Relaxed surfaces of TaHfGe (I4/mmm)

Miller indices refer to the conventional cell with roughly a = 3.9 Å, c = 14.4 Å. A slab's termination, or an adsorbate's site, needn't be the most stable one. Unless it was free, the lattice is the bulk crystal's, which may come from another functional.

A (219) slab (18 Ge, 18 Hf and 18 Ta atoms), relaxed in r2SCAN+rVV10 with the first 23 atoms held:
54
Lattice="8.5951 0 0 -2.5785 10.6598 0 0 0 26.1709" pbc="T T F"
Ge 4.298 5.68 11.048
Hf 6.876 6.712 11.209
Ta 3.438 3.062 11.311
Hf 6.017 10.072 11.413
Ge 2.579 0.444 11.574
Ta 6.017 3.686 11.903
Ge 0.86 6.928 12.231
Hf 3.438 7.96 12.392
Ta 0 4.309 12.494
Hf 5.157 0.659 12.596
Ge 7.736 1.691 12.757
Ta 2.579 4.933 13.085
Ge 6.017 8.175 13.414
Hf 0 9.207 13.575
Ta 5.157 5.557 13.677
Hf 1.719 1.907 13.779
Ge 4.298 2.939 13.94
Ta -0.86 6.181 14.268
Ge 2.579 9.423 14.596
Hf 5.157 10.454 14.757
Ta 1.719 6.804 14.86
Hf 6.876 3.154 14.962
Ge 0.86 4.186 15.123
Ge 5.977 1.824 7.451
Hf -0.104 2.718 7.887
Ta 2.528 9.827 7.955
Ta 5.033 10.474 8.384
Ge 2.532 3.112 8.58
Hf 5.119 4.074 8.948
Ta 1.606 0.481 8.971
Ge -1.73 8.555 9.131
Hf 4.221 7.692 9.232
Ta 4.268 1.145 9.48
Ge -0.859 4.451 9.801
Hf 1.767 5.462 10.054
Ta 6.859 1.767 10.158
Hf 0.833 8.85 10.225
Ge 3.402 9.875 10.474
Ta 0.851 2.423 10.727
Ta 4.298 7.414 15.4
Ge 1.806 0.01 15.766
Hf 4.401 1.008 15.919
Ta -1.714 8.122 16.015
Hf 3.398 4.42 16.111
Ge 6.019 5.425 16.349
Ta 0.866 8.742 16.738
Hf 0.936 2.213 16.931
Ge 6.989 1.265 17.071
Hf 0.026 5.802 17.227
Ta 3.646 9.349 17.152
Ge 2.622 6.771 17.565
Ta -2.306 9.993 17.822
Hf 5.264 7.161 18.29
Ge -0.819 7.964 18.699

A (217) slab (32 Ge, 32 Hf and 32 Ta atoms), relaxed in r2SCAN+rVV10:
96
Lattice="9.5253 0 0 -1.5511 17.12 0 0 0 25.6324" pbc="T T F"
Ge 1.519 0.094 7.534
Ge 0.817 8.605 7.584
Ta 8.114 0.841 7.68
Hf 1.945 6.244 8.115
Hf 1.118 14.836 8.098
Ta 7.459 15.566 8.174
Ta 8.541 6.811 8.427
Ge 2.264 3.617 8.746
Ta 9.102 4.162 8.744
Ge 6.513 4.96 8.669
Ge 1.45 12.203 8.733
Ge 5.702 13.508 8.675
Hf 4.514 16.039 8.699
Hf 5.316 7.444 8.752
Ta -1.181 13.05 8.89
Hf 3.557 1.118 9.214
Hf 2.838 9.704 9.188
Ta -0.471 10.291 9.201
Ta 0.377 1.649 9.414
Hf 6.744 2.335 9.775
Hf 5.985 10.938 9.769
Ge 7.297 8.504 10.13
Ta -0.386 16.281 10.221
Ge 6.46 17.008 10.218
Ge 3.135 7.21 10.308
Ta 0.483 7.986 10.326
Ge 2.345 15.738 10.305
Hf 4.322 4.691 10.392
Hf 3.531 13.219 10.383
Ta 1.063 5.309 10.73
Ta 0.454 13.785 10.925
Hf 7.574 5.933 11.172
Hf 6.793 14.423 11.169
Ge 8.731 3.371 11.343
Ta 1.06 11.127 11.297
Ge 7.98 11.903 11.345
Ta 1.895 2.763 11.413
Ge 4.625 2.15 11.519
Ge 3.871 10.713 11.522
Hf 5.153 8.284 11.884
Hf 4.321 16.808 11.93
Ta 2.721 0.296 12.2
Ta 2.093 8.828 12.367
Hf 9.118 0.835 12.518
Hf 8.306 9.386 12.522
Ge 5.385 5.668 12.815
Ta 2.685 6.218 12.762
Ge 0.056 6.944 12.815
Ge 4.597 14.191 12.817
Ge -0.732 15.466 12.818
Ta 1.969 14.917 12.871
Hf 6.612 3.179 13.114
Hf 5.872 11.748 13.11
Ta 2.56 12.306 13.266
Ta 3.483 3.719 13.433
Hf 0.332 4.326 13.703
Hf -0.5 12.851 13.749
Ge 1.579 1.865 14.113
Ge 0.782 10.421 14.11
Ta 4.309 1.252 14.219
Ge 6.999 0.643 14.29
Ge 6.199 9.231 14.287
Ta 3.593 10.008 14.336
Hf 7.385 6.711 14.463
Hf 6.604 15.201 14.46
Ta 4.2 7.349 14.707
Ta 3.591 15.826 14.903
Hf 1.123 7.915 15.249
Hf 0.331 16.443 15.241
Ge 2.308 5.396 15.327
Ta 4.17 13.148 15.307
Ge 1.519 13.924 15.324
Ge 7.719 4.126 15.414
Ta 5.039 4.853 15.411
Ge 6.882 12.63 15.502
Hf 8.986 1.679 15.858
Hf 8.194 10.196 15.863
Ta 5.828 2.366 16.219
Hf 2.648 2.896 16.419
Ta 5.125 10.843 16.432
Hf 1.816 11.43 16.444
Ta 5.835 8.084 16.743
Ge 3.941 0.397 16.886
Hf 0.139 5.095 16.934
Ge 3.204 8.931 16.9
Hf -0.663 13.69 16.881
Ta 5.077 16.973 16.888
Ge 8.477 7.626 16.957
Ge 7.665 16.174 16.963
Ta 5.637 14.323 17.205
Ta 6.72 5.568 17.458
Hf 3.535 6.298 17.534
Hf 2.709 14.891 17.517
Ta 7.615 3.174 17.953
Ge 3.836 12.53 18.048
Ge 4.686 3.92 18.098

A (107) slab (24 Ge, 24 Hf and 24 Ta atoms), relaxed in r2SCAN+rVV10:
72
Lattice="3.8438 0 0 0 30.6455 0 0 0 26.0393" pbc="T T F"
Ge 1.922 11.139 7.549
Ge 0 26.45 7.506
Ta 1.922 0.272 7.642
Hf 0 9.253 8.098
Hf 1.922 24.574 8.076
Ta 0 29.137 8.379
Ta 1.922 13.735 8.532
Hf 1.922 2.913 8.987
Hf 0 18.177 9.084
Ge 1.922 16.321 9.175
Ge 0 1.019 9.326
Ge 1.922 7.604 9.284
Ta 0 12.038 9.327
Ge 0 22.926 9.269
Ta 1.922 27.367 9.277
Hf 0 5.553 9.865
Hf 1.922 20.854 9.854
Ta 0 25.638 10.235
Ta 1.922 10.312 10.273
Hf 0 14.947 10.64
Hf 1.922 30.254 10.722
Ge 0 28.284 11.033
Ta 0 8.567 11.127
Ge 1.922 12.95 11.092
Ta 1.922 23.893 11.09
Ge 1.922 4.209 11.339
Ge 0 19.553 11.34
Hf 1.922 17.608 11.711
Hf 0 2.262 11.766
Ta 1.922 6.872 12.017
Ta 0 22.206 12.009
Hf 0 11.491 12.506
Hf 1.922 26.844 12.495
Ge 1.922 9.522 12.907
Ge 0 24.859 12.855
Ta 0 5.194 13.024
Ta 1.922 20.525 13.016
Ge 0 16.197 13.132
Ge 1.922 0.86 13.185
Hf 1.922 14.228 13.533
Hf 0 29.521 13.544
Ta 1.922 3.513 14.03
Ta 0 18.847 14.022
Hf 0 8.111 14.328
Hf 1.922 23.457 14.273
Ge 1.922 6.166 14.699
Ge 0 21.51 14.7
Ta 0 1.826 14.949
Ge 0 12.769 14.947
Ta 1.922 17.152 14.912
Ge 1.922 28.081 15.006
Hf 0 26.111 15.317
Hf 1.922 10.772 15.399
Ta 1.922 0.081 15.804
Ta 0 15.407 15.766
Hf 0 4.865 16.185
Hf 1.922 20.166 16.174
Ta 1.922 13.681 16.713
Ge 1.922 24.7 16.713
Ge 1.922 2.793 16.77
Ge 0 18.114 16.756
Ta 0 28.998 16.763
Ge 0 9.398 16.864
Hf 1.922 7.542 16.955
Hf 0 22.806 17.052
Ta 0 11.984 17.508
Ta 1.922 27.228 17.66
Hf 1.922 16.466 17.941
Hf 0 1.145 17.964
Ta 0 25.447 18.398
Ge 0 14.58 18.49
Ge 1.922 29.915 18.533

A (103) slab (10 Ge, 10 Hf and 10 Ta atoms), relaxed in r2SCAN+rVV10 with the first 14 atoms held:
30
Lattice="3.8438 0 0 -1.9219 9.3294 0 0 0 29.8297" pbc="T T F"
Hf 0 3.733 11.946
Ta 0 6.954 12.033
Hf 1.922 0.845 12.12
Ge 1.922 8.52 13.264
Ta 1.922 5.766 13.544
Ge 1.922 3.012 13.823
Hf 0 1.358 14.968
Ta 0 4.578 15.055
Hf 0 7.799 15.142
Ge 1.922 6.145 16.286
Ta 1.922 3.39 16.566
Ge 1.922 0.636 16.845
Hf 1.922 8.312 17.99
Ta 0 2.203 18.077
Ta 0 1.335 7.65
Ge 1.922 7.815 7.724
Hf 0 6.143 8.913
Ta 1.922 0.026 8.957
Hf 1.922 3.157 9.126
Ge 0 1.564 10.27
Ta 1.922 8.164 10.515
Ge 1.922 5.391 10.77
Hf 0 5.466 18.196
Ge 1.922 3.757 19.274
Ta 1.922 1.003 19.604
Ge 0 7.647 20.009
Hf 1.922 5.914 20.872
Hf 0 3.097 21.138
Ta 1.922 9.268 21.252
Ge 1.922 1.469 22.287

A (318) slab (22 Ge, 22 Hf and 22 Ta atoms), relaxed in r2SCAN+rVV10:
66
Lattice="9.5253 0 0 -4.6534 11.2292 0 0 0 26.3199" pbc="T T F"
Ge 0.191 4.053 7.623
Ta 4.117 0.976 8.149
Ge 0.954 0.498 8.434
Hf -1.759 5.751 8.418
Ta 1.208 6.395 8.414
Hf 4.408 6.985 8.376
Ge 2.457 8.87 8.578
Ta 2.258 2.758 8.948
Ta -0.2 8.603 9.049
Hf 5.335 3.511 9.116
Hf 8.448 2.166 9.251
Ge -2.863 8.149 9.283
Ge 3.212 5.151 9.789
Ta -1.726 10.698 9.9
Hf 1.451 11.158 9.995
Hf 4.572 9.869 10.109
Ta 0.596 4.59 10.314
Ge 4.099 1.737 10.73
Ge 7.429 4.312 10.661
Ta -0.909 6.86 11.047
Ta 1.368 1.329 11.128
Hf 2.191 7.439 11.06
Hf 5.456 6.215 11.157
Ge 8.193 0.735 11.602
Ge 0.213 9.347 11.615
Ta -2.457 8.997 11.912
Hf 2.968 3.812 12.156
Hf 6.183 2.512 12.37
Ta -0.266 3.09 12.383
Ge 4.353 8.423 12.474
Ge 0.962 5.625 12.774
Hf 3.77 0.281 13.048
Ta -1.72 5.208 13.16
Ta -4.047 10.823 13.16
Hf 2.314 10.135 13.272
Ge 5.123 4.791 13.546
Ge 1.732 1.993 13.846
Ta 6.35 7.326 13.937
Hf -0.099 7.903 13.95
Hf 3.116 6.604 14.164
Ta 8.541 1.419 14.408
Ge 5.871 1.069 14.705
Ge -2.108 9.68 14.717
Hf 0.628 4.201 15.163
Ta 4.716 9.087 15.192
Hf 3.894 2.977 15.26
Ta 6.994 3.556 15.272
Ge 1.985 8.679 15.589
Ge -1.345 6.104 15.659
Ta 5.488 5.825 16.006
Hf 1.512 0.547 16.21
Hf -0.02 10.487 16.325
Ta 3.156 10.947 16.42
Ge 2.872 5.265 16.531
Ge -0.578 2.267 17.037
Hf -2.364 8.25 17.069
Hf 0.75 6.905 17.204
Ta 6.284 1.813 17.27
Ta 3.826 7.658 17.372
Ge 3.627 1.546 17.742
Hf 1.676 3.43 17.944
Ta 4.876 4.021 17.906
Hf -1.682 4.665 17.902
Ge 5.13 9.918 17.886
Ta 1.968 9.44 18.171
Ge 5.893 6.363 18.697
